Relaxed surfaces of Pb5ZrTi4O15 (Cmm2)

Miller indices refer to the conventional cell with roughly a = 5.6 Å, b = 27.9 Å, c = 4.5 Å. A slab's termination, or an adsorbate's site, needn't be the most stable one. Unless it was free, the lattice is the bulk crystal's, which may come from another functional.

A (150) slab (45 O, 15 Pb, 12 Ti and 3 Zr atoms), relaxed in r2SCAN with the first 25 atoms held:
75
Lattice="4.3807 0 0 0 19.5434 0 0 0 24.925" pbc="T T F"
O 1.544 5.871 11.409
Pb 0.003 3.898 11.503
Pb 4.367 7.857 11.452
O 1.527 9.784 11.467
Pb 4.359 11.724 11.494
O 1.54 13.67 11.503
Pb 4.359 15.615 11.511
O 1.527 17.555 11.538
O 1.544 1.925 11.597
Pb 4.367 19.482 11.553
O 1.544 7.9 13.439
Ti 1.965 9.81 13.407
O 3.709 9.819 13.398
O 1.527 11.75 13.434
Ti 1.958 13.686 13.439
Ti 1.965 1.893 13.507
O 3.709 1.883 13.516
O 1.544 3.803 13.476
Zr 1.945 5.851 13.457
O 3.912 5.851 13.457
O 3.702 13.674 13.452
O 1.54 15.623 13.457
Ti 1.958 17.56 13.475
O 3.702 17.572 13.462
O 1.527 19.496 13.48
O 1.533 1.903 7.517
Pb 0.209 3.91 7.6
O 1.516 5.901 7.627
Pb 0.21 19.483 7.623
Pb 0.153 7.824 7.652
O 1.518 9.806 7.673
Pb 0.158 11.734 7.678
O 1.518 13.677 7.702
Pb 0.144 15.604 7.7
O 1.534 17.518 7.7
O 3.743 5.94 9.433
Zr 1.974 1.928 9.506
O 3.942 1.952 9.477
O 1.536 3.978 9.492
Ti 1.984 5.915 9.456
O 1.516 7.851 9.517
Ti 1.974 9.793 9.489
O 3.737 9.793 9.484
Ti 1.974 13.663 9.527
O 3.735 13.669 9.505
Ti 1.976 17.513 9.534
O 3.735 17.49 9.531
O 1.518 19.431 9.546
O 1.511 11.73 9.554
O 1.501 15.596 9.582
O 1.615 9.841 15.411
Pb 4.291 11.765 15.402
O 1.55 13.651 15.388
O 1.575 17.587 15.426
O 1.562 1.897 15.463
O 1.595 5.796 15.533
Pb 4.282 19.513 15.546
Pb 4.295 3.84 15.63
Pb 4.272 15.639 15.569
Pb 4.277 7.774 15.726
Ti 1.964 13.72 17.189
O 3.698 13.745 17.155
Ti 1.954 17.579 17.22
O 3.687 17.567 17.238
Ti 1.956 1.884 17.254
O 3.69 1.899 17.256
Ti 1.97 5.767 17.309
O 3.713 5.787 17.315
O 3.86 9.734 17.358
Zr 1.882 9.827 17.352
O 1.574 15.65 17.416
O 1.588 3.822 17.492
O 1.602 7.686 17.492
O 1.585 19.506 17.47
O 1.617 11.873 17.556

A (010) slab (15 O, 5 Pb, 4 Ti and 1 Zr atoms), relaxed in r2SCAN:
25
Lattice="4.3807 0 0 0 5.5264 0 0 0 28.8224" pbc="T T F"
O 1.608 4.529 7.674
Pb 0.007 3.206 8.473
Ti 2.005 5.468 9.139
O 3.797 5.355 9.189
O 1.577 1.645 9.894
O 1.546 4.264 10.455
Ti 1.94 2.633 11.537
O 3.683 2.734 11.554
Pb 4.199 5.346 11.676
O 1.585 1.212 12.829
O 1.492 3.883 13.025
Pb 4.328 2.736 14.411
O 3.871 5.278 14.411
Zr 1.882 5.399 14.411
O 1.492 3.883 15.797
O 1.585 1.212 15.993
Pb 4.199 5.346 17.146
Ti 1.94 2.633 17.286
O 3.683 2.734 17.268
O 1.546 4.264 18.367
O 1.577 1.645 18.928
O 3.797 5.355 19.633
Ti 2.005 5.468 19.684
Pb 0.007 3.206 20.349
O 1.608 4.529 21.148

A (150) slab (45 O, 15 Pb, 12 Ti and 3 Zr atoms), relaxed in r2SCAN with the first 35 atoms held:
75
Lattice="4.3807 0 0 0 19.5434 0 0 0 26.9143" pbc="T T F"
O 1.544 5.871 11.409
Pb 0.003 3.898 11.503
Pb 4.367 7.857 11.452
O 1.527 9.784 11.467
Pb 4.359 11.724 11.494
O 1.54 13.67 11.503
Pb 4.359 15.615 11.511
O 1.527 17.555 11.538
O 1.544 1.925 11.597
Pb 4.367 19.482 11.553
O 1.544 7.9 13.439
Ti 1.965 9.81 13.407
O 3.709 9.819 13.398
O 1.527 11.75 13.434
Ti 1.958 13.686 13.439
Ti 1.965 1.893 13.507
O 3.709 1.883 13.516
O 1.544 3.803 13.476
Zr 1.945 5.851 13.457
O 3.912 5.851 13.457
O 3.702 13.674 13.452
O 1.54 15.623 13.457
Ti 1.958 17.56 13.475
O 3.702 17.572 13.462
O 1.527 19.496 13.48
O 1.544 9.778 15.317
O 1.527 1.918 15.447
Pb 0.003 7.805 15.412
Pb 4.367 11.764 15.361
O 1.527 13.691 15.376
Pb 4.359 15.631 15.403
O 1.54 17.576 15.412
Pb 4.359 19.522 15.42
Pb 4.367 3.846 15.462
O 1.544 5.832 15.506
O 1.464 1.794 7.481
Pb 4.27 0.243 7.641
Pb 4.347 4.368 7.649
O 1.539 5.868 7.634
Pb 0.017 8.314 7.704
O 1.734 9.68 7.7
O 1.477 19.242 9.266
O 3.848 1.67 9.426
Zr 1.842 1.929 9.421
O 3.722 5.8 9.428
Ti 1.932 6.009 9.447
Ti 2.017 9.962 9.442
O 1.441 3.914 9.487
O 3.8 9.712 9.535
O 1.68 11.859 9.531
O 1.569 15.625 9.461
O 1.52 7.834 9.561
Ti 2.015 13.69 9.707
O 3.729 13.77 9.731
Ti 1.966 17.428 9.73
O 3.693 17.543 9.685
O 3.724 13.824 17.117
Ti 2.007 13.792 17.182
Ti 1.973 17.554 17.222
O 3.685 17.581 17.188
Ti 1.934 1.782 17.255
O 3.661 1.873 17.315
O 1.592 7.74 17.331
O 1.636 11.974 17.448
O 1.574 15.692 17.43
O 3.703 5.635 17.462
Ti 1.897 5.948 17.476
O 3.96 9.657 17.462
Zr 1.947 9.954 17.526
O 1.546 19.471 17.472
O 1.43 3.604 17.633
Pb 4.236 4.23 19.174
O 1.439 5.787 19.244
Pb 4.374 8.22 19.348
O 1.757 9.502 19.417

A (170) slab (60 O, 20 Pb, 16 Ti and 4 Zr atoms), relaxed in r2SCAN with the first 40 atoms held:
100
Lattice="4.3807 0 0 0 23.7738 0 0 0 28.8454" pbc="T T F"
O 1.544 19.916 11.903
Ti 1.958 8.012 12.019
O 3.702 8.022 12.004
O 1.54 6.098 12.32
Pb 0.003 17.985 12.32
Ti 1.958 4.185 12.621
O 3.702 4.175 12.635
O 1.544 16.055 12.737
O 1.527 2.274 12.934
Pb 4.367 14.088 13.02
Ti 1.965 0.356 13.226
O 3.709 0.364 13.216
O 1.527 12.185 13.323
Pb 4.359 10.267 13.615
O 1.544 22.251 13.571
O 1.54 8.347 13.926
Zr 1.945 20.234 13.926
O 3.912 20.234 13.926
Pb 4.359 6.426 14.238
O 1.544 18.216 14.281
O 1.527 4.508 14.53
Ti 1.965 16.337 14.626
O 3.709 16.329 14.637
Pb 4.367 2.605 14.832
O 1.527 14.419 14.919
O 1.544 0.638 15.116
Ti 1.958 12.508 15.232
O 3.702 12.518 15.217
O 1.54 10.595 15.533
Pb 0.003 22.482 15.533
Ti 1.958 8.682 15.834
O 3.702 8.671 15.848
O 1.544 20.551 15.95
O 1.527 6.771 16.147
Pb 4.367 18.585 16.234
Ti 1.965 4.853 16.44
O 3.709 4.86 16.429
O 1.527 16.681 16.536
O 1.544 2.974 16.784
Pb 4.359 14.764 16.828
O 1.823 22.915 7.585
Pb 0.187 21.398 7.814
O 1.53 19.334 8.174
Pb 0.14 17.55 8.482
O 3.633 3.708 8.623
O 1.542 15.32 8.722
Ti 1.979 3.347 8.985
O 1.751 1.605 9.148
Pb 0.181 13.551 9.121
Ti 2.078 23.407 9.258
O 1.542 11.526 9.547
O 3.854 23.35 9.463
Pb 0.136 9.766 9.845
O 1.559 21.536 9.796
O 3.759 19.54 9.96
Ti 1.993 19.645 9.965
O 1.485 7.727 10.203
O 1.515 17.727 10.335
Pb 4.342 6.052 10.526
O 1.607 4.015 10.629
Zr 1.961 15.714 10.652
O 3.935 15.667 10.662
Pb 4.323 1.656 11.034
O 1.512 13.702 11.072
O 1.546 0.037 11.348
Ti 1.973 11.828 11.357
O 3.736 11.75 11.36
Pb 0.021 21.846 11.602
O 1.49 9.928 11.721
O 1.568 12.871 17.125
Zr 1.931 0.956 17.184
O 3.899 1.049 17.179
O 1.648 22.721 17.469
Pb 4.261 10.956 17.577
O 1.577 9.041 17.745
O 3.709 20.628 17.927
Ti 1.916 20.946 17.924
Pb 4.252 7.169 18.213
Ti 1.939 16.853 18.335
O 1.639 5.187 18.381
O 3.664 16.974 18.411
O 1.44 18.719 18.39
Pb 4.262 3.265 18.685
Ti 1.964 13.141 18.911
O 3.687 13.137 18.904
O 1.557 15.064 18.876
O 1.609 1.506 19.19
O 1.567 11.326 19.449
Ti 1.972 9.407 19.51
O 3.718 9.408 19.469
O 1.505 21.057 19.692
Pb 4.239 19.53 19.838
O 3.885 5.676 20.196
O 1.595 7.694 20.175
Zr 1.912 5.626 20.31
Pb 0.109 23.485 20.508
O 3.862 1.914 20.787
Ti 2.083 2.007 20.947
O 1.69 3.817 21.143
O 1.685 0.469 21.809

A (130) slab (45 O, 15 Pb, 12 Ti and 3 Zr atoms), relaxed in r2SCAN with the first 28 atoms held:
75
Lattice="4.3807 0 0 0 16.1176 0 0 0 28.8313" pbc="T T F"
O 1.544 3.748 11.852
Pb 0.003 5.685 12.239
O 1.54 13.744 12.239
O 1.544 7.621 12.627
Ti 1.958 15.618 12.726
O 3.702 15.633 12.717
O 1.527 1.378 13.201
Pb 4.367 9.538 13.151
O 1.527 11.404 13.632
O 3.709 3.242 13.704
Ti 1.965 3.253 13.698
O 1.544 5.114 14.13
Pb 4.359 13.279 14.129
Zr 1.945 7.106 14.609
O 3.912 7.106 14.609
O 1.54 15.165 14.609
Pb 4.359 0.933 15.089
O 1.544 9.098 15.088
Ti 1.965 10.958 15.521
O 3.709 10.97 15.514
O 1.527 2.808 15.586
O 1.527 12.834 16.017
Pb 4.367 4.674 16.068
Ti 1.958 14.711 16.492
O 3.702 14.696 16.501
O 1.544 6.59 16.592
O 1.54 0.468 16.979
Pb 0.003 8.527 16.979
O 1.63 11.549 7.252
Pb 4.267 3.113 7.61
O 1.377 4.785 7.895
Ti 2.05 13.01 8.17
O 3.814 12.967 8.292
O 1.614 14.898 8.286
Pb 0.073 6.914 8.567
Pb 0.192 10.634 8.67
O 1.532 2.253 8.942
O 1.596 8.494 8.938
Ti 1.984 0.386 9.108
O 3.72 0.542 9.111
O 3.842 4.036 9.708
Zr 1.844 4.257 9.783
O 1.564 12.407 9.901
O 1.473 6.192 10.329
Pb 4.262 14.128 10.359
O 3.74 7.98 10.724
Ti 1.984 8.199 10.745
O 1.579 0.075 10.893
O 1.628 9.999 11.308
Pb 4.258 1.804 11.416
Ti 1.978 11.832 11.762
O 3.72 11.922 11.762
O 1.578 10.484 17.395
Ti 1.929 2.35 17.459
O 3.67 2.353 17.487
Pb 4.361 12.136 17.922
O 1.447 4.149 17.975
O 3.712 5.985 18.449
O 1.552 14.317 18.352
Ti 1.923 6.172 18.493
O 1.545 7.981 18.814
Pb 4.225 16.006 18.768
O 1.573 1.776 19.416
O 3.98 9.832 19.389
Zr 1.982 9.969 19.592
Pb 4.272 4.109 19.754
O 1.63 11.983 19.917
O 3.736 13.86 20.026
Ti 2.014 13.77 20.062
O 1.478 5.643 20.224
Pb 0.107 7.764 20.88
O 1.577 15.467 20.931
Ti 1.874 1.101 21.067
O 1.797 9.078 21.306
O 3.534 1.395 21.433

A (150) slab (90 O, 30 Pb, 24 Ti and 6 Zr atoms), relaxed in r2SCAN:
150
Lattice="8.7613 0 0 0 19.5434 0 0 0 26.9143" pbc="T T F"
O 1.502 1.87 7.485
Pb 0.116 3.8 7.658
O 1.591 5.933 7.726
Pb 0.178 7.737 7.704
Pb 0.146 19.503 7.674
O 1.602 9.871 7.788
Pb 0.2 11.733 7.762
O 1.584 13.625 7.8
Pb 0.175 15.604 7.764
O 1.58 17.492 7.757
O 7.771 6.089 9.037
O 8.07 1.987 9.069
O 7.872 13.699 9.326
O 6.042 19.355 9.338
Zr 2.091 1.909 9.381
O 5.981 4.003 9.397
Ti 2.148 5.883 9.434
O 7.941 9.782 9.411
O 7.91 17.306 9.351
O 4.019 1.908 9.457
O 1.522 3.951 9.494
O 5.821 7.947 9.549
Ti 2.068 9.801 9.517
O 5.886 11.724 9.51
Ti 2.113 13.653 9.535
O 5.807 15.559 9.534
Ti 2.103 17.52 9.49
Zr 6.116 1.884 9.574
O 3.926 5.92 9.593
Ti 6.091 5.864 9.604
O 1.559 7.848 9.598
O 1.566 15.578 9.642
O 1.484 19.432 9.554
O 1.513 11.74 9.686
O 3.872 13.631 9.719
Ti 6.146 13.651 9.738
O 3.861 17.538 9.708
Ti 6.174 17.496 9.702
O 3.828 9.82 9.771
Ti 6.2 9.808 9.752
Pb 4.266 7.895 11.313
O 1.428 1.918 11.449
Pb 0.004 3.857 11.44
O 1.463 5.856 11.351
O 6.104 5.862 11.438
Pb 8.733 7.868 11.38
Pb 4.265 15.605 11.413
Pb 8.722 15.617 11.445
O 6.054 1.897 11.539
O 1.439 9.787 11.519
Pb 4.275 11.718 11.452
Pb 8.73 11.739 11.492
O 1.493 13.672 11.52
O 1.446 17.541 11.472
O 6.007 17.567 11.539
Pb 8.734 19.458 11.504
Pb 4.351 3.894 11.613
O 6.028 9.828 11.592
O 6.034 13.641 11.574
Pb 4.299 19.405 11.617
O 3.678 1.901 13.276
O 1.521 3.796 13.349
O 3.9 5.77 13.322
O 3.681 17.608 13.288
O 1.522 19.499 13.337
Ti 1.927 1.885 13.355
Zr 1.926 5.833 13.386
Ti 1.967 9.825 13.395
O 3.705 9.84 13.36
Ti 1.972 13.719 13.384
O 3.714 13.674 13.399
O 1.555 15.626 13.429
Ti 1.928 17.549 13.368
Ti 6.347 1.877 13.52
O 5.918 3.8 13.454
Zr 6.307 5.87 13.529
O 1.537 7.902 13.46
O 1.498 11.755 13.452
Ti 6.309 13.697 13.546
O 5.936 15.62 13.485
Ti 6.352 17.527 13.53
O 8.095 17.572 13.516
O 5.879 19.491 13.463
O 8.085 1.863 13.554
O 8.281 5.932 13.592
O 5.902 7.906 13.565
Ti 6.308 9.817 13.559
O 8.059 9.802 13.638
O 5.902 11.747 13.577
O 8.061 13.638 13.627
O 1.647 1.875 15.322
Pb 8.732 7.809 15.301
Pb 8.68 11.841 15.297
O 1.654 17.605 15.34
O 5.82 1.915 15.395
O 1.674 9.805 15.375
Pb 4.353 11.788 15.411
O 1.627 13.679 15.375
O 5.826 13.705 15.442
O 5.873 17.574 15.395
Pb 4.349 19.507 15.423
Pb 4.352 3.835 15.535
O 1.724 5.841 15.476
Pb 4.385 7.845 15.475
O 5.808 9.784 15.465
Pb 4.342 15.629 15.469
Pb 8.645 15.641 15.501
Pb 8.655 19.528 15.463
Pb 8.647 3.808 15.602
O 5.844 5.846 15.563
O 8.209 1.883 17.143
Ti 1.819 1.895 17.162
O 8.242 13.708 17.206
Ti 1.794 13.75 17.212
Ti 1.765 17.595 17.177
O 8.253 17.615 17.195
O 5.894 19.506 17.229
O 5.94 3.855 17.316
Ti 1.71 5.839 17.31
O 8.306 5.783 17.321
Zr 1.735 9.818 17.34
O 5.947 15.668 17.273
Ti 6.449 1.901 17.398
O 1.44 3.755 17.365
O 5.902 7.751 17.42
O 5.865 11.814 17.36
Ti 6.484 13.726 17.424
O 1.427 15.687 17.381
Ti 6.494 17.593 17.38
O 1.506 19.522 17.404
O 3.56 1.921 17.503
Ti 6.529 5.82 17.48
O 1.6 7.7 17.517
Zr 6.472 9.794 17.534
O 8.4 9.795 17.458
O 1.661 11.891 17.577
O 3.529 13.94 17.563
O 3.492 17.547 17.588
O 3.689 9.716 17.845
O 3.391 5.614 17.878
O 5.982 1.832 19.126
O 5.965 17.621 19.115
Pb 4.559 3.965 19.21
O 5.971 5.77 19.188
Pb 4.527 11.743 19.241
O 5.96 13.754 19.158
Pb 4.556 15.642 19.15
Pb 4.581 19.513 19.153
Pb 4.497 7.902 19.257
O 5.882 9.833 19.429

A (170) slab (120 O, 40 Pb, 32 Ti and 8 Zr atoms), relaxed in r2SCAN:
200
Lattice="8.7613 0 0 0 23.7738 0 0 0 27.8526" pbc="T T F"
O 1.274 19.578 6.78
O 7.026 19.598 7.244
O 3.995 18.923 7.63
Pb 8.634 8.538 7.795
Ti 2.21 18.569 7.845
O 1.689 16.755 7.892
O 6.209 6.812 7.961
O 1.418 6.875 7.975
O 6.055 16.817 7.98
Ti 5.789 18.614 8.008
Pb 8.715 20.756 8.096
Pb 4.624 5.23 8.178
Pb 0.119 4.954 8.292
O 6.045 13.196 8.527
O 3.926 15.022 8.539
O 1.575 3.202 8.598
O 5.96 3.278 8.596
O 1.598 13.217 8.557
Ti 2.205 15.035 8.551
Ti 6.136 15.045 8.674
Pb 0.205 1.279 8.834
O 7.959 15.085 8.801
Pb 4.548 1.477 8.862
O 8.203 11.173 9.024
O 3.941 11.25 9.067
O 1.691 23.353 9.069
O 1.595 9.22 9.192
Zr 2.011 11.253 9.157
Zr 6.172 11.264 9.172
O 5.919 23.281 9.173
O 5.954 9.232 9.431
O 1.563 19.242 9.474
Pb 4.406 21.542 9.469
O 3.801 7.179 9.711
Ti 2.046 7.306 9.7
Ti 6.275 7.398 9.658
O 8.107 7.508 9.789
Pb 8.657 17.063 9.835
O 5.904 19.181 9.761
O 1.528 5.423 10.161
O 5.878 5.439 10.193
Pb 8.574 13.373 10.252
O 1.685 15.401 10.279
Ti 2.005 3.499 10.409
O 3.768 3.455 10.395
Ti 6.366 3.575 10.407
O 8.136 3.598 10.404
O 5.822 15.336 10.457
Pb 4.126 17.312 10.48
O 5.911 1.643 10.75
O 1.506 1.632 10.756
Ti 1.89 23.386 10.848
Ti 6.43 23.508 10.938
Pb 4.227 13.398 11.012
O 3.704 23.297 10.989
O 8.191 23.575 10.957
O 1.688 11.508 11.058
O 5.977 11.655 11.097
O 1.496 21.543 11.269
O 5.924 21.547 11.27
Pb 4.356 9.488 11.428
Pb 8.708 9.514 11.4
Ti 1.875 19.659 11.438
O 3.621 19.686 11.399
O 1.595 7.772 11.619
Ti 6.334 19.62 11.613
O 5.855 7.679 11.739
O 8.072 19.56 11.668
O 1.572 17.749 11.861
Pb 0.023 5.754 12.007
Pb 4.382 5.771 12.017
O 5.853 17.711 12.008
O 8.292 15.81 12.15
O 1.56 3.837 12.371
O 5.922 3.85 12.385
Zr 1.796 15.685 12.4
Zr 6.342 15.715 12.449
O 3.822 15.79 12.355
Pb 0.006 1.945 12.622
Pb 4.379 1.986 12.644
O 1.583 13.69 12.677
O 5.887 13.73 12.747
O 1.528 0.025 12.928
O 5.929 -0.001 12.905
Ti 1.941 11.846 13.036
O 3.699 11.854 12.996
Ti 6.376 11.839 13.094
O 8.117 11.843 13.094
Pb 8.74 21.938 13.052
Pb 4.334 22.03 13.104
O 5.922 9.94 13.247
O 1.521 9.94 13.297
O 1.545 19.906 13.42
O 8.102 8.058 13.511
O 5.867 19.908 13.479
Ti 1.971 8.021 13.591
O 3.719 8.046 13.585
Ti 6.349 8.006 13.598
Pb 8.722 18.13 13.716
O 1.573 6.11 13.875
O 5.953 6.087 13.978
Pb 4.341 17.841 14.136
O 3.722 4.139 14.342
Ti 1.968 4.191 14.255
Ti 6.352 4.176 14.261
O 8.1 4.151 14.268
O 1.486 16.062 14.374
O 5.926 16.065 14.433
O 1.541 2.257 14.606
O 5.902 2.257 14.556
Pb 8.714 13.94 14.749
Ti 1.995 0.358 14.758
O 3.737 0.354 14.759
Ti 6.322 0.351 14.817
Pb 4.36 14.033 14.801
O 8.079 0.343 14.857
O 1.548 12.198 14.947
O 5.909 12.172 14.924
O 1.507 22.241 15.106
Pb 8.759 10.211 15.208
Pb 4.387 10.252 15.231
O 5.963 22.28 15.175
Zr 1.962 20.256 15.404
O 1.541 8.347 15.468
O 5.941 8.36 15.481
O 8.203 20.18 15.497
Zr 6.177 20.286 15.453
O 3.912 20.16 15.702
Pb 0.001 6.426 15.836
Pb 4.404 6.443 15.846
O 1.472 18.259 15.845
O 5.952 18.222 15.991
O 1.474 4.518 16.114
O 5.976 4.425 16.234
Ti 1.953 16.35 16.239
O 3.691 16.41 16.185
Pb 8.737 2.709 16.425
Ti 6.255 16.311 16.414
Pb 4.328 2.683 16.453
O 8.002 16.285 16.453
O 1.543 14.424 16.583
O 5.876 14.427 16.583
O 1.596 0.542 16.756
O 6.069 0.689 16.795
Pb 8.608 22.573 16.841
O 3.81 12.395 16.895
Ti 2.049 12.463 16.914
O 8.084 12.674 16.863
Ti 6.271 12.585 17.005
O 1.53 10.554 17.103
O 5.886 10.565 17.097
Ti 1.985 8.622 17.445
O 3.756 8.599 17.449
Ti 6.385 8.698 17.444
Pb 8.507 18.659 17.373
O 1.441 20.635 17.395
O 8.149 8.742 17.457
O 6.065 20.569 17.573
Pb 4.194 22.598 17.601
O 1.497 6.758 17.659
O 5.908 6.774 17.691
Pb 4.276 18.908 18.017
O 3.727 4.689 18.064
O 8.182 5.018 18.141
O 1.524 16.79 18.091
Ti 1.895 4.799 18.194
Ti 6.427 4.891 18.152
O 1.573 2.964 18.422
Pb 0.025 14.429 18.384
O 5.944 16.728 18.379
Zr 1.792 0.933 18.681
Zr 6.392 0.944 18.696
O 5.976 2.977 18.661
O 1.539 12.689 18.679
O 8.322 0.947 18.786
O 3.822 1.024 18.829
O 6.071 12.618 18.783
Pb 0.168 10.72 18.99
Pb 4.585 10.918 19.018
O 3.578 20.886 19.051
Ti 1.755 20.926 19.178
O 1.579 8.919 19.256
O 5.956 8.995 19.255
Ti 6.586 20.936 19.302
O 8.307 20.949 19.314
O 1.664 22.775 19.325
O 5.979 22.754 19.295
Pb 4.499 7.243 19.56
Pb 0.243 6.967 19.674
Pb 4.334 15.215 19.756
Ti 1.409 17.357 19.845
O 5.799 5.322 19.878
O 1.828 5.385 19.891
O 1.675 19.154 19.873
Ti 6.59 17.402 20.007
O 6.07 19.216 19.96
Pb 4.254 3.659 20.057
O 8.376 17.048 20.223
O 2.645 16.373 20.609
O 5.654 16.393 21.073

A (130) slab (90 O, 30 Pb, 24 Ti and 6 Zr atoms), relaxed in r2SCAN with the first 54 atoms held:
150
Lattice="8.7613 0 0 0 16.1176 0 0 0 29.2196" pbc="T T F"
Pb 4.359 6.618 12.241
Pb 8.74 6.618 12.241
O 1.544 14.782 12.239
O 5.925 14.782 12.239
Ti 1.965 0.525 12.672
O 3.709 0.537 12.665
Ti 6.346 0.525 12.672
O 8.09 0.537 12.665
O 1.527 8.493 12.737
O 5.907 8.493 12.737
O 1.527 2.401 13.168
O 5.907 2.401 13.168
Pb 4.367 10.359 13.219
Pb 8.748 10.359 13.219
Ti 1.958 4.279 13.643
Ti 6.338 4.279 13.643
O 3.702 4.263 13.653
O 8.082 4.263 13.653
O 1.544 12.275 13.743
O 5.925 12.275 13.743
O 1.54 6.153 14.13
O 5.92 6.153 14.13
Pb 0.003 14.212 14.13
Pb 4.384 14.212 14.13
O 1.544 0.031 14.517
O 5.925 0.031 14.517
Ti 1.958 8.027 14.617
O 3.702 8.043 14.608
Ti 6.338 8.027 14.617
O 8.082 8.043 14.608
Pb 4.367 1.947 15.041
Pb 8.748 1.947 15.041
O 1.527 9.905 15.092
O 5.907 9.905 15.092
O 1.527 3.813 15.523
O 5.907 3.813 15.523
Ti 1.965 11.781 15.588
O 3.709 11.769 15.595
Ti 6.346 11.781 15.588
O 8.09 11.769 15.595
Pb 4.359 5.688 16.02
Pb 8.74 5.688 16.02
O 1.544 13.641 16.021
O 5.925 13.641 16.021
O 1.54 7.574 16.5
O 5.92 7.574 16.5
Zr 1.945 15.633 16.5
O 3.912 15.633 16.5
Zr 6.326 15.633 16.5
O 8.293 15.633 16.5
O 1.544 1.507 16.979
O 5.925 1.507 16.979
Pb 4.359 9.46 16.98
Pb 8.74 9.46 16.98
O 1.174 13.279 6.909
O 6.884 13.214 7.093
Pb 8.657 4.065 7.785
O 3.93 13.915 7.805
Pb 8.501 12.022 7.935
Ti 2.135 14.225 8.032
O 1.411 5.749 8.129
O 6.182 5.823 8.082
Ti 5.751 14.17 8.054
O 1.63 16.01 8.158
O 6.03 15.965 8.161
Pb 4.574 7.349 8.401
Pb 0.158 7.741 8.549
O 7.974 1.706 9.003
O 1.724 9.281 8.978
O 5.869 9.263 8.987
O 3.818 1.418 9.134
Ti 2.102 1.452 9.094
Ti 6.245 1.49 9.091
O 1.593 3.292 9.195
O 5.811 3.322 9.37
Pb 4.314 10.829 9.417
Ti 6.253 5.148 9.733
O 1.562 13.532 9.663
O 8.077 4.944 9.832
Ti 2.013 5.264 9.819
O 3.779 5.352 9.836
O 6.038 13.513 9.753
O 1.489 7.04 10.426
O 5.862 7.029 10.422
Pb 8.655 15.295 10.441
Pb 4.218 15.224 10.619
O 1.56 0.923 10.795
O 5.956 0.904 10.822
O 8.125 8.781 10.757
Ti 6.37 8.867 10.784
Ti 1.935 9.004 10.761
O 3.742 9.056 10.838
O 5.916 10.814 11.184
Pb 4.305 3.034 11.282
Pb 8.65 2.992 11.292
O 1.568 10.802 11.303
O 1.578 4.661 11.718
Zr 1.85 12.735 11.674
Zr 6.321 12.757 11.702
O 3.85 12.876 11.664
O 8.278 12.94 11.728
O 5.891 4.711 11.796
O 3.731 3.233 17.427
O 1.492 11.357 17.444
O 8.078 3.318 17.488
Ti 1.992 3.387 17.459
Ti 6.313 3.422 17.485
O 5.942 11.417 17.526
O 1.547 5.195 17.947
O 5.958 5.188 17.877
Pb 8.678 13.023 17.974
Pb 4.284 13.09 17.997
O 8.081 6.965 18.43
Ti 2.031 7.183 18.41
O 3.783 7.26 18.412
Ti 6.269 7.017 18.476
O 1.661 15.3 18.504
O 5.979 15.288 18.518
Pb 8.618 1.014 18.556
Pb 4.306 1.051 18.673
O 1.511 9.011 18.806
O 5.883 9.027 18.814
O 1.62 2.717 19.316
O 6.034 2.629 19.362
O 8.186 10.733 19.357
Ti 6.414 10.818 19.411
O 3.673 11.181 19.43
Ti 1.837 10.958 19.515
Pb 0.004 5.154 19.732
O 1.374 12.774 19.84
O 6.013 12.842 20.016
O 1.547 6.733 20.19
O 5.977 6.741 20.238
Ti 1.846 14.632 20.205
Ti 6.52 14.702 20.185
O 8.248 14.765 20.158
O 3.55 14.232 20.344
Pb 4.52 8.416 20.644
Pb 0.207 8.654 20.752
O 1.747 10.242 21.141
O 5.831 10.363 21.087
O 1.793 0.123 21.196
O 5.984 0.071 21.186
Zr 6.449 2.023 21.219
Zr 1.516 2.076 21.208
Pb 4.296 12.12 21.445
O 8.36 2.32 21.548
O 2.571 3.325 22.226
Pb 4.11 4.775 22.278
O 5.482 3.18 22.4
